Relaxed crystal structures

Ir3P2 (P4/nmm), relaxed in r2SCAN:
{"group": "P4/nmm", "origin": 1, "cell": {"a": 3.915, "c": 10.678}, "sites": [["Ir", "2a", 0, 0, 0], ["Ir", "4f", 0, 0, 0.2626], ["P", "2c", 0, 0.5, 0.1302], ["P", "2c", 0, 0.5, 0.6221]]}

Ir3P2 (P-4m2), relaxed in r2SCAN:
{"group": "P-4m2", "cell": {"a": 3.452, "c": 6.042}, "sites": [["Ir", "1a", 0, 0, 0], ["Ir", "2g", 0, 0.5, 0.3702], ["P", "2g", 0, 0.5, 0.7472]]}

Pt3P2 (P6/mmm), relaxed in r2SCAN:
{"group": "P6/mmm", "cell": {"a": 5.778, "c": 3.461}, "sites": [["Pt", "3f", 0.5, 0, 0], ["P", "2d", "1/3", "2/3", 0.5]]}

Pt3P2 (R-3m), relaxed in r2SCAN:
{"group": "R-3m", "cell": {"a": 7.453, "c": 5.453}, "sites": [["Pt", "9e", 0.5, 0, 0], ["P", "6c", 0, 0, 0.1922]]}

Pt3P2 (Ibam), relaxed in r2SCAN:
{"group": "Ibam", "cell": {"a": 5.964, "b": 10.095, "c": 5.155}, "sites": [["Pt", "4a", 0, 0, 0.25], ["Pt", "8j", 0.6037, 0.1237, 0], ["P", "8j", 0.2264, 0.1527, 0]]}

Pt3P2 (Pccn), relaxed in r2SCAN:
{"group": "Pccn", "cell": {"a": 5.744, "b": 10.415, "c": 5.429}, "sites": [["Pt", "4c", 0.25, 0.25, 0.0677], ["Pt", "8e", 0.1854, 0.6249, 0.3352], ["P", "8e", 0.0571, 0.0911, 0.8106]]}

Au3P2 (R-3m), relaxed in r2SCAN:
{"group": "R-3m", "cell": {"a": 7.557, "c": 5.937}, "sites": [["Au", "9e", 0.5, 0, 0], ["P", "6c", 0, 0, 0.1827]]}

Au3P2 (P6/mmm), relaxed in r2SCAN:
{"group": "P6/mmm", "cell": {"a": 7.263, "c": 2.929}, "sites": [["Au", "3f", 0.5, 0, 0], ["P", "2d", "1/3", "2/3", 0.5]]}
